Relaxed surfaces of Zr3Pt4 (R-3)

Miller indices refer to the conventional cell with roughly a = 12.5 Å, c = 5.5 Å. A slab's termination, or an adsorbate's site, needn't be the most stable one. Unless it was free, the lattice is the bulk crystal's, which may come from another functional.

A (14-50) slab with H added as an adsorbate (HPt64Zr48), relaxed in r2SCAN with the first 56 atoms held:
113
Lattice="11.0947 0 0 1.8491 19.2575 0 0 0 22.7954" pbc="T T F"
Pt 3.14 4.94 6.367
Pt 8.688 4.94 6.367
Zr 4.363 11.104 6.443
Zr 9.911 11.104 6.443
Pt 1.324 2.788 6.529
Pt 6.871 2.788 6.529
Pt 5.784 8.391 6.482
Pt 11.331 8.391 6.482
Zr 6.675 13.659 6.488
Zr 12.223 13.659 6.488
Zr 3.121 16.754 6.645
Zr 8.668 16.754 6.645
Pt 1.856 19.214 6.616
Pt 7.403 19.214 6.616
Zr 4.158 2.329 6.659
Zr 9.705 2.329 6.659
Pt 5.793 16.248 6.668
Pt 11.341 16.248 6.668
Pt 4.619 19.183 6.748
Pt 10.167 19.183 6.748
Zr 5.757 5.536 6.862
Zr 11.304 5.536 6.862
Zr 3.155 8.015 6.895
Zr 8.702 8.015 6.895
Pt 1.672 10.858 6.88
Pt 7.219 10.858 6.88
Pt 3.854 13.899 6.866
Pt 9.401 13.899 6.866
Pt 5.302 12.192 8.635
Pt 10.85 12.192 8.635
Pt 2.094 15.316 8.632
Pt 7.642 15.316 8.632
Zr 1.261 1.246 8.733
Zr 6.809 1.246 8.733
Zr 6.135 18.011 8.732
Zr 11.682 18.011 8.732
Pt 5.792 3.754 8.959
Pt 11.34 3.754 8.959
Zr 3.11 4.385 8.956
Zr 8.658 4.385 8.956
Pt 1.849 6.878 8.956
Pt 4.623 6.878 8.956
Pt 7.396 6.878 8.956
Pt 10.17 6.878 8.956
Zr 6.135 9.37 8.957
Zr 11.682 9.37 8.957
Pt 3.453 10.002 8.954
Pt 9.001 10.002 8.954
Zr 2.437 12.509 9.18
Zr 7.984 12.509 9.18
Zr 4.96 15.002 9.18
Zr 10.507 15.002 9.18
Pt 3.943 1.564 9.278
Pt 9.491 1.564 9.278
Pt 3.453 17.697 9.28
Pt 9.001 17.697 9.28
Pt 2.112 2.962 11.032
Pt 7.666 2.972 11.04
Pt 7.173 18.985 11.039
Pt 12.718 18.984 11.038
Zr 0.612 5.576 11.126
Zr 6.186 5.589 11.152
Zr 3.013 8.21 11.18
Zr 8.594 8.21 11.206
Zr 10.412 11.343 11.231
Zr 4.85 11.317 11.255
Zr 2.398 16.156 11.254
Zr 7.947 16.153 11.259
Pt 2.023 10.709 11.439
Pt 7.532 10.692 11.354
Pt 1.352 13.61 11.438
Pt 6.87 13.614 11.401
Pt 5.25 16.771 11.394
Pt 10.798 16.774 11.399
Zr 2.489 0.154 11.629
Zr 8.034 0.161 11.63
Zr 4.987 2.502 11.612
Zr 10.531 2.499 11.616
Pt 3.474 5.353 11.564
Pt 8.98 5.4 11.599
Pt 5.742 8.45 11.678
Pt 4.18 14.011 11.72
Pt 9.737 14.017 11.704
Pt 11.295 8.484 11.751
Pt 1.794 6.683 13.335
Pt 7.339 6.824 13.424
Pt 3.857 9.852 13.443
Pt 9.383 10.037 13.376
Pt 1.035 1.485 13.641
Pt 6.58 1.495 13.641
Zr 2.528 3.904 13.619
Zr 8.074 3.934 13.644
Pt 5.373 4.415 13.558
Pt 10.901 4.412 13.581
Zr 2.766 12.639 13.578
Zr 8.292 12.72 13.555
Zr 7.105 18.331 13.636
Zr 12.648 18.335 13.637
Pt 5.607 12.307 13.659
Pt 11.179 12.312 13.658
Zr 5.654 15.226 13.662
Zr 11.197 15.226 13.669
Pt 3.787 1.438 13.78
Pt 9.333 1.46 13.785
Zr 4.488 7.009 13.768
Zr 6.701 9.672 13.828
Zr 10.106 7.02 13.869
Zr 1.088 9.64 13.946
Pt 2.706 15.747 13.854
Pt 8.26 15.762 13.87
Pt 4.426 17.98 13.895
Pt 9.973 18.005 13.901
H 11.079 8.333 15.086

A (14-50) slab with H added as an adsorbate (HPt64Zr48), relaxed in r2SCAN with the first 56 atoms held:
113
Lattice="11.0947 0 0 1.8491 19.2575 0 0 0 22.7954" pbc="T T F"
Pt 3.14 4.94 6.367
Pt 8.688 4.94 6.367
Zr 4.363 11.104 6.443
Zr 9.911 11.104 6.443
Pt 1.324 2.788 6.529
Pt 6.871 2.788 6.529
Pt 5.784 8.391 6.482
Pt 11.331 8.391 6.482
Zr 6.675 13.659 6.488
Zr 12.223 13.659 6.488
Zr 3.121 16.754 6.645
Zr 8.668 16.754 6.645
Pt 1.856 19.214 6.616
Pt 7.403 19.214 6.616
Zr 4.158 2.329 6.659
Zr 9.705 2.329 6.659
Pt 5.793 16.248 6.668
Pt 11.341 16.248 6.668
Pt 4.619 19.183 6.748
Pt 10.167 19.183 6.748
Zr 5.757 5.536 6.862
Zr 11.304 5.536 6.862
Zr 3.155 8.015 6.895
Zr 8.702 8.015 6.895
Pt 1.672 10.858 6.88
Pt 7.219 10.858 6.88
Pt 3.854 13.899 6.866
Pt 9.401 13.899 6.866
Pt 5.302 12.192 8.635
Pt 10.85 12.192 8.635
Pt 2.094 15.316 8.632
Pt 7.642 15.316 8.632
Zr 1.261 1.246 8.733
Zr 6.809 1.246 8.733
Zr 6.135 18.011 8.732
Zr 11.682 18.011 8.732
Pt 5.792 3.754 8.959
Pt 11.34 3.754 8.959
Zr 3.11 4.385 8.956
Zr 8.658 4.385 8.956
Pt 1.849 6.878 8.956
Pt 4.623 6.878 8.956
Pt 7.396 6.878 8.956
Pt 10.17 6.878 8.956
Zr 6.135 9.37 8.957
Zr 11.682 9.37 8.957
Pt 3.453 10.002 8.954
Pt 9.001 10.002 8.954
Zr 2.437 12.509 9.18
Zr 7.984 12.509 9.18
Zr 4.96 15.002 9.18
Zr 10.507 15.002 9.18
Pt 3.943 1.564 9.278
Pt 9.491 1.564 9.278
Pt 3.453 17.697 9.28
Pt 9.001 17.697 9.28
Pt 2.122 2.981 11.042
Pt 7.668 2.965 11.034
Pt 7.177 18.986 11.034
Pt 12.727 18.989 11.033
Zr 0.588 5.576 11.142
Zr 6.129 5.572 11.131
Zr 3.081 8.208 11.137
Zr 8.627 8.209 11.135
Zr 4.926 11.332 11.228
Zr 10.477 11.315 11.229
Zr 2.412 16.146 11.252
Zr 7.961 16.144 11.252
Pt 2.098 10.709 11.442
Pt 7.647 10.713 11.445
Pt 5.261 16.777 11.4
Pt 10.809 16.776 11.398
Pt 1.419 13.599 11.492
Pt 6.967 13.6 11.495
Zr 2.49 0.157 11.63
Zr 8.037 0.155 11.63
Zr 4.983 2.487 11.624
Zr 10.524 2.498 11.614
Pt 8.947 5.411 11.618
Pt 5.831 8.468 11.64
Pt 3.384 5.442 11.662
Pt 11.393 8.434 11.68
Pt 4.245 14.001 11.721
Pt 9.794 13.994 11.723
Pt 7.211 6.73 13.434
Pt 3.976 9.843 13.415
Pt 9.523 9.847 13.422
Pt 1.608 6.755 13.538
Pt 1.019 1.475 13.645
Zr 2.476 3.883 13.648
Zr 8.023 3.902 13.632
Pt 5.328 4.384 13.566
Pt 10.856 4.37 13.565
Pt 5.704 12.236 13.648
Pt 11.253 12.242 13.649
Zr 2.858 12.623 13.589
Zr 8.407 12.615 13.59
Zr 7.093 18.319 13.625
Zr 12.64 18.32 13.626
Pt 6.57 1.469 13.655
Zr 5.69 15.205 13.658
Zr 11.24 15.203 13.655
Pt 9.326 1.447 13.792
Pt 3.777 1.451 13.8
Zr 4.458 7.025 13.768
Zr 9.947 7.016 13.778
Zr 6.817 9.566 13.848
Pt 8.291 15.744 13.848
Zr 1.265 9.585 13.862
Pt 2.746 15.747 13.85
Pt 4.43 17.996 13.899
Pt 9.977 17.988 13.899
H 2.572 6.046 14.756

A (14-50) slab with H added as an adsorbate (HPt64Zr48), relaxed in r2SCAN with the first 56 atoms held:
113
Lattice="11.0947 0 0 1.8491 19.2575 0 0 0 22.7954" pbc="T T F"
Pt 3.14 4.94 6.367
Pt 8.688 4.94 6.367
Zr 4.363 11.104 6.443
Zr 9.911 11.104 6.443
Pt 1.324 2.788 6.529
Pt 6.871 2.788 6.529
Pt 5.784 8.391 6.482
Pt 11.331 8.391 6.482
Zr 6.675 13.659 6.488
Zr 12.223 13.659 6.488
Zr 3.121 16.754 6.645
Zr 8.668 16.754 6.645
Pt 1.856 19.214 6.616
Pt 7.403 19.214 6.616
Zr 4.158 2.329 6.659
Zr 9.705 2.329 6.659
Pt 5.793 16.248 6.668
Pt 11.341 16.248 6.668
Pt 4.619 19.183 6.748
Pt 10.167 19.183 6.748
Zr 5.757 5.536 6.862
Zr 11.304 5.536 6.862
Zr 3.155 8.015 6.895
Zr 8.702 8.015 6.895
Pt 1.672 10.858 6.88
Pt 7.219 10.858 6.88
Pt 3.854 13.899 6.866
Pt 9.401 13.899 6.866
Pt 5.302 12.192 8.635
Pt 10.85 12.192 8.635
Pt 2.094 15.316 8.632
Pt 7.642 15.316 8.632
Zr 1.261 1.246 8.733
Zr 6.809 1.246 8.733
Zr 6.135 18.011 8.732
Zr 11.682 18.011 8.732
Pt 5.792 3.754 8.959
Pt 11.34 3.754 8.959
Zr 3.11 4.385 8.956
Zr 8.658 4.385 8.956
Pt 1.849 6.878 8.956
Pt 4.623 6.878 8.956
Pt 7.396 6.878 8.956
Pt 10.17 6.878 8.956
Zr 6.135 9.37 8.957
Zr 11.682 9.37 8.957
Pt 3.453 10.002 8.954
Pt 9.001 10.002 8.954
Zr 2.437 12.509 9.18
Zr 7.984 12.509 9.18
Zr 4.96 15.002 9.18
Zr 10.507 15.002 9.18
Pt 3.943 1.564 9.278
Pt 9.491 1.564 9.278
Pt 3.453 17.697 9.28
Pt 9.001 17.697 9.28
Pt 2.114 2.973 11.037
Pt 7.663 2.962 11.037
Pt 7.171 18.984 11.036
Pt 12.717 18.979 11.037
Zr 0.603 5.575 11.142
Zr 6.152 5.567 11.138
Zr 3.061 8.214 11.148
Zr 8.617 8.164 11.146
Zr 10.452 11.321 11.237
Zr 7.922 16.122 11.23
Zr 4.96 11.338 11.286
Zr 2.409 16.155 11.271
Pt 2.082 10.718 11.425
Pt 7.667 10.651 11.37
Pt 1.352 13.62 11.431
Pt 5.247 16.789 11.393
Pt 10.79 16.759 11.391
Zr 8.027 0.14 11.628
Zr 2.484 0.163 11.624
Zr 4.976 2.498 11.619
Zr 10.52 2.494 11.62
Pt 3.414 5.409 11.623
Pt 8.972 5.379 11.633
Pt 5.797 8.447 11.647
Pt 6.936 13.567 11.571
Pt 11.352 8.466 11.653
Pt 4.22 13.998 11.686
Pt 9.734 13.976 11.735
Pt 7.251 6.742 13.424
Pt 1.695 6.757 13.432
Pt 3.94 9.849 13.411
Pt 9.497 9.839 13.414
Pt 1.011 1.474 13.645
Pt 6.555 1.46 13.635
Zr 2.49 3.9 13.635
Zr 8.026 3.896 13.641
Pt 5.325 4.406 13.57
Pt 10.879 4.387 13.576
Zr 8.348 12.552 13.605
Zr 2.807 12.703 13.579
Zr 7.085 18.295 13.626
Zr 12.616 18.33 13.635
Pt 11.22 12.272 13.655
Zr 5.565 15.209 13.685
Zr 11.162 15.204 13.661
Pt 3.768 1.432 13.784
Pt 9.306 1.436 13.785
Zr 4.441 7.018 13.774
Zr 10.002 7.005 13.786
Zr 1.24 9.613 13.838
Zr 6.771 9.615 13.825
Pt 5.652 12.203 13.849
Pt 8.203 15.71 13.822
Pt 2.658 15.785 13.889
Pt 9.951 17.94 13.89
Pt 4.41 17.987 13.889
H 4.675 13.423 14.744

A (14-50) slab with CO added as an adsorbate (COPt64Zr48), relaxed in r2SCAN with the first 56 atoms held:
114
Lattice="11.0947 0 0 1.8491 19.2575 0 0 0 22.7954" pbc="T T F"
Pt 3.14 4.94 6.367
Pt 8.688 4.94 6.367
Zr 4.363 11.104 6.443
Zr 9.911 11.104 6.443
Pt 1.324 2.788 6.529
Pt 6.871 2.788 6.529
Pt 5.784 8.391 6.482
Pt 11.331 8.391 6.482
Zr 6.675 13.659 6.488
Zr 12.223 13.659 6.488
Zr 3.121 16.754 6.645
Zr 8.668 16.754 6.645
Pt 1.856 19.214 6.616
Pt 7.403 19.214 6.616
Zr 4.158 2.329 6.659
Zr 9.705 2.329 6.659
Pt 5.793 16.248 6.668
Pt 11.341 16.248 6.668
Pt 4.619 19.183 6.748
Pt 10.167 19.183 6.748
Zr 5.757 5.536 6.862
Zr 11.304 5.536 6.862
Zr 3.155 8.015 6.895
Zr 8.702 8.015 6.895
Pt 1.672 10.858 6.88
Pt 7.219 10.858 6.88
Pt 3.854 13.899 6.866
Pt 9.401 13.899 6.866
Pt 5.302 12.192 8.635
Pt 10.85 12.192 8.635
Pt 2.094 15.316 8.632
Pt 7.642 15.316 8.632
Zr 1.261 1.246 8.733
Zr 6.809 1.246 8.733
Zr 6.135 18.011 8.732
Zr 11.682 18.011 8.732
Pt 5.792 3.754 8.959
Pt 11.34 3.754 8.959
Zr 3.11 4.385 8.956
Zr 8.658 4.385 8.956
Pt 1.849 6.878 8.956
Pt 4.623 6.878 8.956
Pt 7.396 6.878 8.956
Pt 10.17 6.878 8.956
Zr 6.135 9.37 8.957
Zr 11.682 9.37 8.957
Pt 3.453 10.002 8.954
Pt 9.001 10.002 8.954
Zr 2.437 12.509 9.18
Zr 7.984 12.509 9.18
Zr 4.96 15.002 9.18
Zr 10.507 15.002 9.18
Pt 3.943 1.564 9.278
Pt 9.491 1.564 9.278
Pt 3.453 17.697 9.28
Pt 9.001 17.697 9.28
Pt 2.116 2.969 11.036
Pt 7.667 2.956 11.036
Pt 7.171 18.986 11.032
Pt 12.717 18.975 11.036
Zr 0.603 5.547 11.143
Zr 6.153 5.557 11.141
Zr 3.1 8.206 11.144
Zr 8.608 8.142 11.152
Zr 10.432 11.309 11.244
Zr 7.913 16.129 11.22
Zr 4.976 11.319 11.315
Zr 2.4 16.145 11.265
Pt 7.666 10.65 11.381
Pt 2.076 10.718 11.42
Pt 12.368 13.629 11.379
Pt 5.237 16.795 11.393
Pt 10.783 16.765 11.396
Zr 8.03 0.144 11.632
Zr 2.478 0.17 11.629
Zr 4.98 2.488 11.617
Zr 10.525 2.471 11.621
Pt 3.421 5.4 11.632
Pt 8.983 5.36 11.648
Pt 11.404 8.411 11.573
Pt 6.923 13.564 11.552
Pt 5.826 8.417 11.658
Pt 4.208 14.019 11.688
Pt 9.679 13.99 11.693
Pt 1.685 6.725 13.439
Pt 9.56 9.711 13.35
Pt 3.944 9.79 13.364
Pt 7.242 6.676 13.453
Zr 2.708 12.683 13.492
Pt 6.564 1.469 13.65
Zr 2.494 3.893 13.644
Pt 10.881 4.324 13.59
Pt 5.327 4.368 13.582
Zr 11.163 15.164 13.629
Zr 7.089 18.321 13.624
Zr 12.62 18.32 13.632
Pt 1.017 1.468 13.663
Zr 8.033 3.873 13.653
Pt 11.111 12.236 13.663
Zr 8.273 12.464 13.676
Zr 5.581 15.276 13.664
Pt 3.777 1.447 13.8
Pt 9.318 1.427 13.804
Zr 10.006 6.947 13.792
Zr 4.449 6.999 13.771
Zr 1.231 9.539 13.804
Pt 5.398 12.471 13.816
Pt 8.216 15.758 13.799
Pt 2.658 15.794 13.889
Pt 4.408 18.023 13.904
Pt 9.953 17.968 13.898
Zr 6.871 9.516 13.99
C 6.777 11.559 15.026
O 6.561 10.552 15.804

A (10-10) slab with H added as an adsorbate (HPt48Zr36), relaxed in r2SCAN with the first 44 atoms held:
85
Lattice="11.0947 0 0 0 12.607 0 0 0 25.7894" pbc="T T F"
Zr 4.27 11.067 6.518
Zr 9.818 11.067 6.518
Zr 1.094 0.923 6.932
Zr 6.641 0.923 6.932
Pt 1.538 10.854 6.892
Pt 7.086 10.854 6.892
Pt 3.859 1.062 7.312
Pt 9.406 1.062 7.312
Pt 0.246 3.402 7.566
Pt 5.794 3.402 7.566
Zr 3.116 3.843 7.619
Zr 8.664 3.843 7.619
Pt 1.832 6.262 7.984
Pt 7.379 6.262 7.984
Pt 4.611 6.275 8.124
Pt 10.158 6.275 8.124
Zr 0.673 8.692 8.442
Zr 6.22 8.692 8.442
Pt 3.551 9.326 8.481
Pt 9.098 9.326 8.481
Pt 5.155 11.703 8.899
Pt 10.703 11.703 8.899
Pt 2.086 2.002 9.324
Pt 7.634 2.002 9.324
Zr 2.388 11.728 9.353
Zr 7.936 11.728 9.353
Zr 4.93 1.74 9.816
Zr 10.477 1.74 9.816
Zr 0.589 4.788 9.888
Zr 6.136 4.788 9.888
Zr 3.115 7.04 10.281
Zr 8.662 7.04 10.281
Pt 3.452 4.226 10.353
Pt 8.999 4.226 10.353
Pt 0.229 7.362 10.947
Pt 5.776 7.362 10.947
Pt 2.134 9.474 10.974
Pt 7.682 9.474 10.974
Zr 4.99 10.101 11.155
Zr 10.538 10.101 11.155
Pt 0.925 0 11.645
Pt 3.698 0 11.645
Pt 6.472 0 11.645
Pt 9.246 0 11.645
Zr 2.414 2.518 12.134
Zr 7.963 2.53 12.138
Pt 5.258 3.082 12.342
Pt 1.584 5.22 12.345
Pt 7.137 5.223 12.349
Pt 10.797 3.083 12.363
Pt 9.431 8.353 12.943
Zr 4.255 5.538 12.981
Zr 9.797 5.549 12.982
Pt 3.88 8.352 12.971
Zr 2.525 10.826 13.376
Zr 8.088 10.851 13.399
Zr 1.22 7.754 13.479
Zr 6.767 7.787 13.459
Zr 5.062 0.707 13.939
Zr 10.606 0.722 13.944
Pt 5.492 10.357 14.019
Pt 11.05 10.311 14.069
Pt 2.278 0.83 14.307
Pt 7.848 0.882 14.318
Pt 3.747 3.245 14.777
Pt 9.305 3.351 14.84
Zr 1.045 3.72 14.896
Zr 6.565 3.749 14.907
Pt 2.613 6.039 15.2
Pt 8.146 6.101 15.208
Pt 5.344 6.148 15.34
Pt 10.874 6.104 15.38
Zr 9.487 8.679 15.673
Zr 3.955 8.757 15.704
Pt 3.777 11.604 15.851
Pt 9.322 11.607 15.863
Pt 6.72 8.47 16.066
Pt 1.16 8.288 16.179
Zr 1.086 11.248 16.276
Zr 6.631 11.247 16.285
Pt 0.289 1.354 16.398
Pt 5.836 1.392 16.382
Zr 3.081 1.504 16.726
Zr 8.629 1.53 16.727
H 2.023 9.369 17.134

A (10-10) slab with H added as an adsorbate (HPt48Zr36), relaxed in r2SCAN with the first 44 atoms held:
85
Lattice="11.0947 0 0 0 12.607 0 0 0 25.7894" pbc="T T F"
Zr 4.27 11.067 6.518
Zr 9.818 11.067 6.518
Zr 1.094 0.923 6.932
Zr 6.641 0.923 6.932
Pt 1.538 10.854 6.892
Pt 7.086 10.854 6.892
Pt 3.859 1.062 7.312
Pt 9.406 1.062 7.312
Pt 0.246 3.402 7.566
Pt 5.794 3.402 7.566
Zr 3.116 3.843 7.619
Zr 8.664 3.843 7.619
Pt 1.832 6.262 7.984
Pt 7.379 6.262 7.984
Pt 4.611 6.275 8.124
Pt 10.158 6.275 8.124
Zr 0.673 8.692 8.442
Zr 6.22 8.692 8.442
Pt 3.551 9.326 8.481
Pt 9.098 9.326 8.481
Pt 5.155 11.703 8.899
Pt 10.703 11.703 8.899
Pt 2.086 2.002 9.324
Pt 7.634 2.002 9.324
Zr 2.388 11.728 9.353
Zr 7.936 11.728 9.353
Zr 4.93 1.74 9.816
Zr 10.477 1.74 9.816
Zr 0.589 4.788 9.888
Zr 6.136 4.788 9.888
Zr 3.115 7.04 10.281
Zr 8.662 7.04 10.281
Pt 3.452 4.226 10.353
Pt 8.999 4.226 10.353
Pt 0.229 7.362 10.947
Pt 5.776 7.362 10.947
Pt 2.134 9.474 10.974
Pt 7.682 9.474 10.974
Zr 4.99 10.101 11.155
Zr 10.538 10.101 11.155
Pt 0.925 0 11.645
Pt 3.698 0 11.645
Pt 6.472 0 11.645
Pt 9.246 0 11.645
Zr 2.414 2.515 12.137
Zr 7.964 2.524 12.143
Pt 5.264 3.088 12.335
Pt 10.803 3.094 12.348
Pt 1.601 5.218 12.337
Pt 7.147 5.229 12.346
Pt 9.441 8.357 12.948
Zr 4.274 5.545 12.962
Zr 9.81 5.548 12.99
Pt 3.898 8.365 12.969
Zr 1.232 7.778 13.433
Zr 2.541 10.838 13.414
Zr 8.121 10.849 13.398
Zr 6.784 7.8 13.452
Zr 5.053 0.742 13.939
Zr 10.598 0.757 13.943
Pt 5.502 10.379 14.021
Pt 11.078 10.311 14.078
Pt 2.266 0.849 14.333
Pt 7.823 0.856 14.321
Pt 3.747 3.268 14.759
Pt 9.292 3.28 14.786
Zr 1.042 3.796 14.885
Zr 6.58 3.777 14.899
Pt 2.66 6.126 15.131
Pt 8.195 6.137 15.197
Pt 5.388 6.192 15.322
Pt 10.949 6.226 15.324
Zr 9.524 8.725 15.686
Zr 4.008 8.772 15.715
Pt 9.341 11.641 15.87
Pt 3.814 11.67 15.873
Pt 6.765 8.512 16.061
Pt 1.255 8.709 16.085
Zr 6.644 11.28 16.279
Zr 1.088 11.377 16.304
Pt 5.835 1.424 16.39
Pt 0.281 1.489 16.391
Zr 8.613 1.546 16.732
Zr 3.082 1.583 16.73
H 2.095 8.272 17.403

A (10-10) slab with H added as an adsorbate (HPt48Zr36), relaxed in r2SCAN with the first 44 atoms held:
85
Lattice="11.0947 0 0 0 12.607 0 0 0 25.7894" pbc="T T F"
Zr 4.27 11.067 6.518
Zr 9.818 11.067 6.518
Zr 1.094 0.923 6.932
Zr 6.641 0.923 6.932
Pt 1.538 10.854 6.892
Pt 7.086 10.854 6.892
Pt 3.859 1.062 7.312
Pt 9.406 1.062 7.312
Pt 0.246 3.402 7.566
Pt 5.794 3.402 7.566
Zr 3.116 3.843 7.619
Zr 8.664 3.843 7.619
Pt 1.832 6.262 7.984
Pt 7.379 6.262 7.984
Pt 4.611 6.275 8.124
Pt 10.158 6.275 8.124
Zr 0.673 8.692 8.442
Zr 6.22 8.692 8.442
Pt 3.551 9.326 8.481
Pt 9.098 9.326 8.481
Pt 5.155 11.703 8.899
Pt 10.703 11.703 8.899
Pt 2.086 2.002 9.324
Pt 7.634 2.002 9.324
Zr 2.388 11.728 9.353
Zr 7.936 11.728 9.353
Zr 4.93 1.74 9.816
Zr 10.477 1.74 9.816
Zr 0.589 4.788 9.888
Zr 6.136 4.788 9.888
Zr 3.115 7.04 10.281
Zr 8.662 7.04 10.281
Pt 3.452 4.226 10.353
Pt 8.999 4.226 10.353
Pt 0.229 7.362 10.947
Pt 5.776 7.362 10.947
Pt 2.134 9.474 10.974
Pt 7.682 9.474 10.974
Zr 4.99 10.101 11.155
Zr 10.538 10.101 11.155
Pt 0.925 0 11.645
Pt 3.698 0 11.645
Pt 6.472 0 11.645
Pt 9.246 0 11.645
Zr 2.395 2.504 12.129
Zr 7.945 2.509 12.13
Pt 5.254 3.125 12.319
Pt 10.805 3.132 12.314
Pt 1.615 5.25 12.342
Pt 7.165 5.237 12.338
Pt 3.965 8.354 12.887
Zr 4.281 5.562 13
Zr 9.831 5.576 12.991
Pt 9.502 8.386 12.956
Zr 6.811 7.8 13.399
Zr 1.293 7.85 13.425
Zr 2.441 10.868 13.484
Zr 7.999 10.856 13.47
Zr 4.957 0.861 13.947
Zr 10.514 0.878 13.947
Pt 5.282 10.605 13.964
Pt 10.836 10.613 13.985
Pt 2.174 0.916 14.402
Pt 7.724 0.907 14.371
Pt 3.795 3.267 14.784
Pt 9.335 3.286 14.774
Zr 1.129 3.896 14.831
Zr 6.668 3.918 14.849
Pt 2.774 6.269 15.157
Pt 8.322 6.344 15.161
Pt 5.55 6.348 15.315
Pt 11.092 6.337 15.259
Zr 4.197 8.741 15.606
Zr 9.856 8.778 15.726
Pt 7.174 9.219 15.686
Pt 1.614 9.302 15.797
Pt 3.52 11.601 15.969
Pt 9.035 11.597 15.955
Pt 5.8 1.747 16.402
Pt 0.244 1.778 16.421
Zr 0.683 11.717 16.41
Zr 6.271 11.675 16.355
Zr 3.065 1.567 16.78
Zr 8.599 1.572 16.756
H 0.344 9.536 17.089

A (10-10) slab with CO added as an adsorbate (COPt48Zr36), relaxed in r2SCAN with the first 44 atoms held:
86
Lattice="11.0947 0 0 0 12.607 0 0 0 25.7894" pbc="T T F"
Zr 4.27 11.067 6.518
Zr 9.818 11.067 6.518
Zr 1.094 0.923 6.932
Zr 6.641 0.923 6.932
Pt 1.538 10.854 6.892
Pt 7.086 10.854 6.892
Pt 3.859 1.062 7.312
Pt 9.406 1.062 7.312
Pt 0.246 3.402 7.566
Pt 5.794 3.402 7.566
Zr 3.116 3.843 7.619
Zr 8.664 3.843 7.619
Pt 1.832 6.262 7.984
Pt 7.379 6.262 7.984
Pt 4.611 6.275 8.124
Pt 10.158 6.275 8.124
Zr 0.673 8.692 8.442
Zr 6.22 8.692 8.442
Pt 3.551 9.326 8.481
Pt 9.098 9.326 8.481
Pt 5.155 11.703 8.899
Pt 10.703 11.703 8.899
Pt 2.086 2.002 9.324
Pt 7.634 2.002 9.324
Zr 2.388 11.728 9.353
Zr 7.936 11.728 9.353
Zr 4.93 1.74 9.816
Zr 10.477 1.74 9.816
Zr 0.589 4.788 9.888
Zr 6.136 4.788 9.888
Zr 3.115 7.04 10.281
Zr 8.662 7.04 10.281
Pt 3.452 4.226 10.353
Pt 8.999 4.226 10.353
Pt 0.229 7.362 10.947
Pt 5.776 7.362 10.947
Pt 2.134 9.474 10.974
Pt 7.682 9.474 10.974
Zr 4.99 10.101 11.155
Zr 10.538 10.101 11.155
Pt 0.925 0 11.645
Pt 3.698 0 11.645
Pt 6.472 0 11.645
Pt 9.246 0 11.645
Zr 7.971 2.523 12.139
Zr 2.41 2.527 12.217
Pt 5.279 3.08 12.303
Pt 10.82 3.066 12.34
Pt 1.616 5.24 12.33
Pt 7.166 5.229 12.339
Zr 4.272 5.544 12.967
Zr 9.854 5.524 12.982
Pt 9.451 8.35 12.951
Pt 3.893 8.366 12.953
Zr 8.086 10.827 13.404
Zr 2.541 10.884 13.398
Zr 1.246 7.791 13.45
Zr 6.79 7.78 13.452
Zr 5.014 0.731 13.936
Zr 10.61 0.734 13.973
Pt 5.481 10.364 14.028
Pt 11.047 10.359 14.019
Pt 7.808 0.815 14.28
Pt 2.236 0.869 14.486
Pt 3.781 3.291 14.684
Pt 9.226 3.286 14.735
Zr 6.55 3.797 14.875
Zr 1.062 3.701 15.23
Pt 2.641 6.133 15.17
Pt 8.185 6.128 15.18
Pt 5.378 6.214 15.329
Pt 10.936 6.203 15.323
Zr 9.523 8.723 15.682
Zr 3.972 8.753 15.686
Pt 3.803 11.633 15.887
Pt 9.34 11.619 15.862
Pt 6.78 8.526 16.047
Pt 1.24 8.493 16.057
Pt 5.846 1.46 16.35
Zr 1.105 11.232 16.286
Zr 6.632 11.29 16.278
Pt 0.058 1.212 16.531
Zr 8.522 1.582 16.698
Zr 3.166 1.699 16.87
C 1.238 2.843 17.19
O 1.876 2.546 18.291
